Relaxed structures: R-3c Ni3C(01-12) on F-43m BAs(110)

3 cells of Ni3C(01-12) on 4 of BAs(110), with [01-1-1] along [001]; the film is strained by −0.9% and −4.5% in the plane and +2.5% along its normal. The learned potential PET-MAD placed the film on the substrate, for up to three pairs of terminations. DFT then relaxed up to 6 Å on each side of the interface, with the rest of the substrate held and the rest of the film rigid, and the same atoms of each slab alone.

The interface (56 As, 56 B, 24 C and 72 Ni atoms), relaxed in r2SCAN+rVV10:
208
Lattice="0 4.7805 0 -13.5212 0 0 0 0 50.4" pbc="T T F"
As -10.144 1.116 7.242
As -6.764 1.116 7.242
As -3.384 1.116 7.242
As -0.004 1.116 7.242
B -11.834 2.119 7.769
B -8.454 2.119 7.769
B -5.073 2.119 7.769
B -1.693 2.119 7.769
As -11.831 3.611 9.084
As -8.451 3.611 9.084
As -5.071 3.611 9.084
As -1.69 3.611 9.084
B -10.142 4.776 9.068
B -6.762 4.776 9.068
B -3.381 4.776 9.068
B -0.001 4.776 9.068
As -13.519 1.188 10.77
As -10.138 1.188 10.77
As -6.758 1.188 10.77
As -3.378 1.188 10.77
B -11.829 2.383 10.787
B -8.448 2.383 10.787
B -5.068 2.383 10.787
B -1.688 2.383 10.787
B -10.141 0 12.462
B -6.761 0 12.462
B -3.38 0 12.462
B 0 0 12.462
As -11.831 3.585 12.462
As -8.451 3.585 12.462
As -5.07 3.585 12.462
As -1.69 3.585 12.462
As -10.141 1.195 14.152
As -6.761 1.195 14.152
As -3.38 1.195 14.152
As 0 1.195 14.152
B -11.831 2.39 14.152
B -8.451 2.39 14.152
B -5.07 2.39 14.152
B -1.69 2.39 14.152
B -10.141 0 15.842
B -6.761 0 15.842
B -3.38 0 15.842
B 0 0 15.842
As -11.831 3.585 15.842
As -8.451 3.585 15.842
As -5.07 3.585 15.842
As -1.69 3.585 15.842
As -10.141 1.195 17.532
As -6.761 1.195 17.532
As -3.38 1.195 17.532
As 0 1.195 17.532
B -11.831 2.39 17.532
B -8.451 2.39 17.532
B -5.07 2.39 17.532
B -1.69 2.39 17.532
B -10.141 0 19.222
B -6.761 0 19.222
B -3.38 0 19.222
B 0 0 19.222
As -11.831 3.585 19.222
As -8.451 3.585 19.222
As -5.07 3.585 19.222
As -1.69 3.585 19.222
As -10.141 1.195 20.913
As -6.761 1.195 20.913
As -3.38 1.195 20.913
As 0 1.195 20.913
B -11.831 2.39 20.913
B -8.451 2.39 20.913
B -5.07 2.39 20.913
B -1.69 2.39 20.913
B -10.141 0 22.603
B -6.761 0 22.603
B -3.38 0 22.603
B 0 0 22.603
As -11.831 3.585 22.603
As -8.451 3.585 22.603
As -5.07 3.585 22.603
As -1.69 3.585 22.603
As -10.141 1.195 24.293
As -6.761 1.195 24.293
As -3.38 1.195 24.293
As 0 1.195 24.293
B -11.831 2.39 24.293
B -8.451 2.39 24.293
B -5.07 2.39 24.293
B -1.69 2.39 24.293
As -5.066 3.643 25.894
B -13.512 0 26.026
B -3.373 0.018 25.977
As -11.823 3.562 26.034
As -8.435 3.58 25.955
As -1.696 3.598 26.019
B -10.131 4.743 25.964
B -6.76 4.774 25.956
B -5.082 2.443 27.461
As -6.715 1.201 27.622
B -8.411 2.34 27.565
As -10.081 1.111 27.662
As -3.445 1.242 27.651
B -11.75 2.341 27.742
B -1.715 2.41 27.722
As -0.011 1.214 27.752
As -5.204 3.384 29.252
B -4.253 0.474 29.383
As -8.507 3.185 29.409
B -9.878 0.129 29.514
B -0.446 0.294 29.544
B -6.172 0.42 29.538
As -11.29 3.287 29.605
As -1.613 3.4 29.6
Ni -7.977 0.181 30.631
Ni -5.011 1.658 30.745
Ni -9.699 1.813 30.708
Ni -3.588 4.042 30.741
Ni -0.298 1.764 30.841
Ni -12.994 4.076 30.893
Ni -7.132 2.273 31.838
Ni -2.542 2.241 31.935
Ni -6.033 4.603 31.924
Ni -10.673 4.673 31.85
Ni -11.629 2.314 32.006
Ni -1.61 4.681 32.016
C -7.718 3.945 32.376
C -10.044 1.486 32.529
C -5.55 1.49 32.559
C -0.979 1.51 32.566
C -12.198 3.928 32.623
C -3.181 3.855 32.564
Ni -8.514 0.637 33.12
Ni -3.991 0.622 33.146
Ni -9.193 3.032 33.08
Ni -12.99 0.665 33.212
Ni -4.701 2.993 33.16
Ni -0.203 3.039 33.216
Ni -6.974 3.659 34.155
Ni -10.753 1.308 34.252
Ni -6.287 1.283 34.251
Ni -1.754 1.294 34.268
Ni -11.408 3.7 34.277
Ni -2.434 3.685 34.271
Ni -8.459 1.92 35.323
Ni -3.946 1.9 35.346
Ni -9.217 4.311 35.324
Ni -4.756 4.287 35.329
Ni -12.944 1.903 35.372
Ni -0.229 4.297 35.37
C -7.693 3.474 35.918
C -9.97 1.077 35.955
C -5.471 1.077 35.951
C -0.965 1.085 35.96
C -12.216 3.473 35.962
C -3.219 3.472 35.959
Ni -11.502 0.262 36.571
Ni -6.995 0.262 36.571
Ni -2.487 0.262 36.571
Ni -10.694 2.652 36.571
Ni -6.186 2.652 36.571
Ni -1.68 2.652 36.571
Ni -9.218 0.874 37.67
Ni -4.711 0.874 37.67
Ni -0.204 0.874 37.67
Ni -12.976 3.264 37.669
Ni -8.469 3.264 37.669
Ni -3.962 3.264 37.669
Ni -11.502 1.48 38.753
Ni -6.994 1.48 38.753
Ni -2.487 1.48 38.753
Ni -10.691 3.87 38.753
Ni -6.184 3.87 38.753
Ni -1.677 3.87 38.753
C -9.967 0.658 39.376
C -5.46 0.658 39.376
C -0.953 0.658 39.376
C -12.225 3.049 39.375
C -7.718 3.049 39.375
C -3.211 3.049 39.375
Ni -9.257 2.235 39.991
Ni -4.75 2.235 39.991
Ni -0.243 2.235 39.991
Ni -12.935 4.626 39.99
Ni -8.428 4.626 39.99
Ni -3.921 4.626 39.99
Ni -10.707 0.432 41.066
Ni -6.2 0.432 41.066
Ni -1.693 0.432 41.066
Ni -11.485 2.822 41.066
Ni -6.978 2.822 41.066
Ni -2.471 2.822 41.066
Ni -12.97 1.067 42.214
Ni -8.463 1.067 42.214
Ni -3.956 1.067 42.214
Ni -9.223 3.458 42.215
Ni -4.716 3.458 42.215
Ni -0.209 3.458 42.215
C -9.934 0.211 42.856
C -5.427 0.211 42.856
C -0.92 0.211 42.856
C -12.256 2.601 42.851
C -7.749 2.601 42.851
C -3.242 2.601 42.851
Ni -10.665 1.824 43.201
Ni -6.158 1.824 43.201
Ni -1.651 1.824 43.201
Ni -11.526 4.216 43.201
Ni -7.019 4.216 43.201
Ni -2.512 4.216 43.201

The strained slab of R-3c Ni3C(01-12) alone (24 C and 72 Ni atoms), relaxed in r2SCAN+rVV10:
96
Lattice="0 4.7805 0 -13.5212 0 0 0 0 25.6" pbc="T T F"
Ni -9.107 1.821 6.667
Ni -4.6 1.821 6.668
Ni -0.092 1.82 6.668
Ni -13.007 4.21 6.667
Ni -8.5 4.211 6.667
Ni -3.993 4.211 6.667
Ni -10.649 0.001 7.636
Ni -6.142 0.001 7.636
Ni -1.635 0.001 7.636
Ni -11.464 2.391 7.636
Ni -6.958 2.391 7.636
Ni -2.45 2.392 7.635
C -9.929 1.576 8.223
C -5.422 1.576 8.223
C -0.915 1.576 8.223
C -12.185 3.966 8.223
C -7.678 3.966 8.223
C -3.171 3.966 8.223
Ni -12.919 0.737 8.922
Ni -8.411 0.737 8.922
Ni -3.904 0.737 8.922
Ni -9.195 3.128 8.922
Ni -4.688 3.128 8.922
Ni -0.181 3.127 8.922
Ni -10.693 1.345 9.965
Ni -6.186 1.345 9.965
Ni -1.679 1.345 9.965
Ni -11.421 3.735 9.965
Ni -6.914 3.735 9.965
Ni -2.406 3.735 9.965
Ni -12.906 1.973 11.084
Ni -8.399 1.974 11.084
Ni -3.892 1.973 11.084
Ni -9.208 4.364 11.084
Ni -4.701 4.364 11.084
Ni -0.194 4.364 11.084
C -9.938 1.155 11.673
C -5.431 1.155 11.673
C -0.924 1.155 11.673
C -12.176 3.545 11.672
C -7.669 3.545 11.672
C -3.162 3.545 11.672
Ni -11.461 0.331 12.297
Ni -6.954 0.331 12.297
Ni -2.447 0.331 12.297
Ni -10.653 2.721 12.297
Ni -6.146 2.721 12.297
Ni -1.639 2.721 12.297
Ni -9.178 0.943 13.396
Ni -4.67 0.943 13.396
Ni -0.163 0.943 13.396
Ni -12.936 3.333 13.395
Ni -8.428 3.333 13.395
Ni -3.921 3.333 13.395
Ni -11.461 1.549 14.479
Ni -6.954 1.549 14.479
Ni -2.447 1.549 14.479
Ni -10.651 3.939 14.479
Ni -6.144 3.939 14.479
Ni -1.636 3.939 14.479
C -9.927 0.727 15.102
C -5.42 0.727 15.102
C -0.913 0.727 15.102
C -12.185 3.118 15.101
C -7.678 3.118 15.101
C -3.171 3.118 15.101
Ni -9.216 2.304 15.717
Ni -4.709 2.304 15.717
Ni -0.202 2.304 15.717
Ni -12.895 4.695 15.716
Ni -8.388 4.695 15.716
Ni -3.881 4.695 15.716
Ni -10.667 0.501 16.792
Ni -6.16 0.501 16.792
Ni -1.653 0.501 16.792
Ni -11.444 2.891 16.792
Ni -6.938 2.891 16.792
Ni -2.43 2.891 16.792
Ni -12.93 1.136 17.94
Ni -8.423 1.136 17.94
Ni -3.916 1.136 17.94
Ni -9.183 3.527 17.941
Ni -4.676 3.527 17.941
Ni -0.169 3.527 17.941
C -9.893 0.28 18.582
C -5.386 0.28 18.582
C -0.879 0.28 18.582
C -12.215 2.67 18.577
C -7.708 2.67 18.577
C -3.201 2.67 18.577
Ni -10.625 1.893 18.927
Ni -6.118 1.893 18.927
Ni -1.611 1.893 18.927
Ni -11.486 4.285 18.927
Ni -6.978 4.285 18.927
Ni -2.471 4.285 18.927

The interface (56 As, 56 B, 24 C and 72 Ni atoms), relaxed in r2SCAN+rVV10:
208
Lattice="0 4.7805 0 -13.5212 0 0 0 0 50.4" pbc="T T F"
As -10.144 1.116 6.98
As -6.764 1.116 6.98
As -3.384 1.116 6.98
As -0.004 1.116 6.98
B -11.834 2.119 7.507
B -8.454 2.119 7.507
B -5.073 2.119 7.507
B -1.693 2.119 7.507
As -11.831 3.611 8.822
As -8.451 3.611 8.822
As -5.071 3.611 8.822
As -1.69 3.611 8.822
B -10.142 4.776 8.806
B -6.762 4.776 8.806
B -3.381 4.776 8.806
B -0.001 4.776 8.806
As -13.519 1.188 10.507
As -10.138 1.188 10.507
As -6.758 1.188 10.507
As -3.378 1.188 10.507
B -11.829 2.383 10.524
B -8.448 2.383 10.524
B -5.068 2.383 10.524
B -1.688 2.383 10.524
B -10.141 0 12.2
B -6.761 0 12.2
B -3.38 0 12.2
B 0 0 12.2
As -11.831 3.585 12.2
As -8.451 3.585 12.2
As -5.07 3.585 12.2
As -1.69 3.585 12.2
As -10.141 1.195 13.89
As -6.761 1.195 13.89
As -3.38 1.195 13.89
As 0 1.195 13.89
B -11.831 2.39 13.89
B -8.451 2.39 13.89
B -5.07 2.39 13.89
B -1.69 2.39 13.89
B -10.141 0 15.58
B -6.761 0 15.58
B -3.38 0 15.58
B 0 0 15.58
As -11.831 3.585 15.58
As -8.451 3.585 15.58
As -5.07 3.585 15.58
As -1.69 3.585 15.58
As -10.141 1.195 17.27
As -6.761 1.195 17.27
As -3.38 1.195 17.27
As 0 1.195 17.27
B -11.831 2.39 17.27
B -8.451 2.39 17.27
B -5.07 2.39 17.27
B -1.69 2.39 17.27
B -10.141 0 18.96
B -6.761 0 18.96
B -3.38 0 18.96
B 0 0 18.96
As -11.831 3.585 18.96
As -8.451 3.585 18.96
As -5.07 3.585 18.96
As -1.69 3.585 18.96
As -10.141 1.195 20.65
As -6.761 1.195 20.65
As -3.38 1.195 20.65
As 0 1.195 20.65
B -11.831 2.39 20.65
B -8.451 2.39 20.65
B -5.07 2.39 20.65
B -1.69 2.39 20.65
B -10.141 0 22.341
B -6.761 0 22.341
B -3.38 0 22.341
B 0 0 22.341
As -11.831 3.585 22.341
As -8.451 3.585 22.341
As -5.07 3.585 22.341
As -1.69 3.585 22.341
As -10.141 1.195 24.031
As -6.761 1.195 24.031
As -3.38 1.195 24.031
As 0 1.195 24.031
B -11.831 2.39 24.031
B -8.451 2.39 24.031
B -5.07 2.39 24.031
B -1.69 2.39 24.031
B -10.132 0.007 25.716
B -6.769 0.018 25.725
As -11.828 3.599 25.693
As -8.449 3.603 25.737
As -5.075 3.589 25.72
As -1.702 3.566 25.718
B -3.385 4.769 25.726
B -0.008 4.752 25.697
B -11.825 2.34 27.303
As -13.51 1.179 27.393
As -10.133 1.241 27.391
As -6.777 1.246 27.412
B -1.703 2.309 27.364
B -5.069 2.367 27.375
As -3.401 1.153 27.455
B -8.463 2.436 27.454
B -13.479 4.576 28.848
B -10.247 0.069 29.021
As -11.777 3.526 28.982
As -1.664 3.514 29.045
B -6.745 4.763 28.972
As -5.116 3.535 29.075
B -3.369 4.66 29.087
As -8.518 3.721 29.163
Ni -11.48 0.164 30.839
Ni -10.827 2.515 30.936
Ni -6.842 0.113 30.97
Ni -2.549 0.108 30.975
Ni -6.037 2.483 31.026
Ni -1.699 2.477 31.084
C -7.644 1.611 31.488
C -12.295 1.672 31.544
Ni -8.461 3.227 31.501
C -3.259 1.638 31.575
C -1.006 4.015 31.713
C -10.075 4.06 31.669
C -5.409 4.018 31.764
Ni -9.228 0.841 32.077
Ni -0.233 0.799 32.128
Ni -12.991 3.202 32.242
Ni -4.706 0.805 32.287
Ni -3.912 3.185 32.299
Ni -11.486 1.392 33.249
Ni -7.006 1.486 33.248
Ni -2.449 1.412 33.311
Ni -10.807 3.793 33.304
Ni -6.317 3.819 33.341
Ni -1.78 3.827 33.364
Ni -9.286 2.041 34.333
Ni -8.515 4.444 34.262
Ni -4.78 2.044 34.427
Ni -0.249 2.042 34.392
Ni -12.988 4.439 34.415
Ni -3.995 4.44 34.448
C -12.237 1.221 34.991
C -7.779 1.197 34.963
C -3.232 1.224 35.01
C -9.976 3.598 34.998
C -5.526 3.601 35.038
C -0.983 3.599 35.038
Ni -10.703 0.397 35.594
Ni -6.258 0.396 35.618
Ni -1.702 0.403 35.63
Ni -11.517 2.788 35.608
Ni -7.068 2.774 35.602
Ni -2.52 2.79 35.64
Ni -13.001 1.009 36.715
Ni -8.494 1.009 36.715
Ni -3.986 1.009 36.715
Ni -9.243 3.399 36.716
Ni -4.736 3.399 36.716
Ni -0.229 3.399 36.716
Ni -10.722 1.622 37.813
Ni -6.215 1.622 37.813
Ni -1.708 1.622 37.813
Ni -11.523 4.013 37.813
Ni -7.016 4.013 37.813
Ni -2.509 4.013 37.813
C -12.25 0.801 38.435
C -7.743 0.801 38.435
C -3.236 0.801 38.435
C -9.994 3.191 38.433
C -5.487 3.191 38.433
C -0.98 3.191 38.433
Ni -12.963 2.378 39.03
Ni -8.455 2.378 39.03
Ni -3.948 2.378 39.03
Ni -9.282 4.768 39.03
Ni -4.775 4.768 39.03
Ni -0.268 4.768 39.03
Ni -11.5 0.592 40.138
Ni -6.993 0.592 40.138
Ni -2.486 0.592 40.138
Ni -10.745 2.982 40.137
Ni -6.238 2.982 40.137
Ni -1.731 2.982 40.137
Ni -9.281 1.208 41.189
Ni -4.773 1.208 41.189
Ni -0.266 1.208 41.189
Ni -12.963 3.597 41.191
Ni -8.456 3.597 41.191
Ni -3.949 3.597 41.191
C -12.253 0.387 41.88
C -7.745 0.387 41.88
C -3.238 0.387 41.88
C -9.993 2.776 41.879
C -5.486 2.776 41.879
C -0.979 2.776 41.879
Ni -11.535 1.963 42.483
Ni -7.028 1.963 42.483
Ni -2.521 1.963 42.483
Ni -10.708 4.354 42.479
Ni -6.201 4.354 42.479
Ni -1.694 4.354 42.479
Ni -13.07 0.12 43.441
Ni -8.563 0.12 43.441
Ni -4.056 0.12 43.441
Ni -9.179 2.51 43.442
Ni -4.672 2.51 43.442
Ni -0.165 2.51 43.442

The strained slab of R-3c Ni3C(01-12) alone (24 C and 72 Ni atoms), relaxed in r2SCAN+rVV10:
96
Lattice="0 4.7805 0 -13.5212 0 0 0 0 25.6" pbc="T T F"
Ni -11.564 0.079 6.671
Ni -7.056 0.08 6.671
Ni -2.549 0.079 6.671
Ni -10.7 2.469 6.671
Ni -6.192 2.47 6.672
Ni -1.685 2.47 6.671
C -12.287 1.699 7.005
C -7.78 1.699 7.004
C -3.272 1.699 7.005
C -9.976 4.089 7.004
C -5.468 4.089 7.004
C -0.962 4.089 7.004
Ni -9.257 0.838 7.637
Ni -4.749 0.838 7.637
Ni -0.243 0.838 7.637
Ni -13.007 3.228 7.637
Ni -8.499 3.228 7.637
Ni -3.992 3.228 7.638
Ni -11.519 1.463 8.802
Ni -7.013 1.463 8.802
Ni -2.505 1.463 8.802
Ni -10.744 3.853 8.802
Ni -6.236 3.853 8.802
Ni -1.729 3.853 8.802
Ni -9.287 2.048 9.867
Ni -4.78 2.048 9.867
Ni -0.273 2.048 9.868
Ni -12.977 4.438 9.868
Ni -8.47 4.438 9.867
Ni -3.963 4.438 9.868
C -12.259 1.231 10.491
C -7.752 1.231 10.491
C -3.245 1.232 10.491
C -10.005 3.621 10.491
C -5.499 3.622 10.491
C -0.992 3.622 10.491
Ni -10.73 0.405 11.123
Ni -6.224 0.405 11.123
Ni -1.716 0.405 11.123
Ni -11.534 2.796 11.123
Ni -7.027 2.796 11.123
Ni -2.52 2.796 11.123
Ni -13.012 1.02 12.202
Ni -8.505 1.02 12.202
Ni -3.998 1.02 12.202
Ni -9.254 3.41 12.203
Ni -4.747 3.41 12.203
Ni -0.24 3.41 12.203
Ni -10.733 1.633 13.3
Ni -6.226 1.633 13.3
Ni -1.719 1.633 13.3
Ni -11.534 4.024 13.3
Ni -7.027 4.024 13.3
Ni -2.52 4.024 13.3
C -12.261 0.812 13.922
C -7.754 0.812 13.922
C -3.247 0.812 13.922
C -10.005 3.202 13.92
C -5.498 3.202 13.92
C -0.991 3.202 13.92
Ni -12.974 2.389 14.517
Ni -8.467 2.389 14.517
Ni -3.96 2.389 14.517
Ni -9.294 4.779 14.517
Ni -4.787 4.779 14.517
Ni -0.279 4.779 14.517
Ni -11.511 0.603 15.625
Ni -7.004 0.603 15.625
Ni -2.497 0.603 15.625
Ni -10.757 2.993 15.623
Ni -6.25 2.993 15.623
Ni -1.743 2.993 15.623
Ni -9.292 1.219 16.676
Ni -4.785 1.219 16.676
Ni -0.278 1.219 16.676
Ni -12.975 3.608 16.677
Ni -8.468 3.608 16.677
Ni -3.96 3.608 16.677
C -12.264 0.397 17.367
C -7.757 0.397 17.367
C -3.25 0.397 17.367
C -10.004 2.787 17.365
C -5.497 2.787 17.365
C -0.99 2.787 17.365
Ni -11.547 1.974 17.97
Ni -7.04 1.974 17.97
Ni -2.532 1.974 17.97
Ni -10.72 4.365 17.965
Ni -6.212 4.365 17.965
Ni -1.705 4.365 17.965
Ni -13.081 0.131 18.928
Ni -8.574 0.131 18.928
Ni -4.067 0.131 18.928
Ni -9.19 2.521 18.928
Ni -4.683 2.521 18.928
Ni -0.176 2.521 18.928
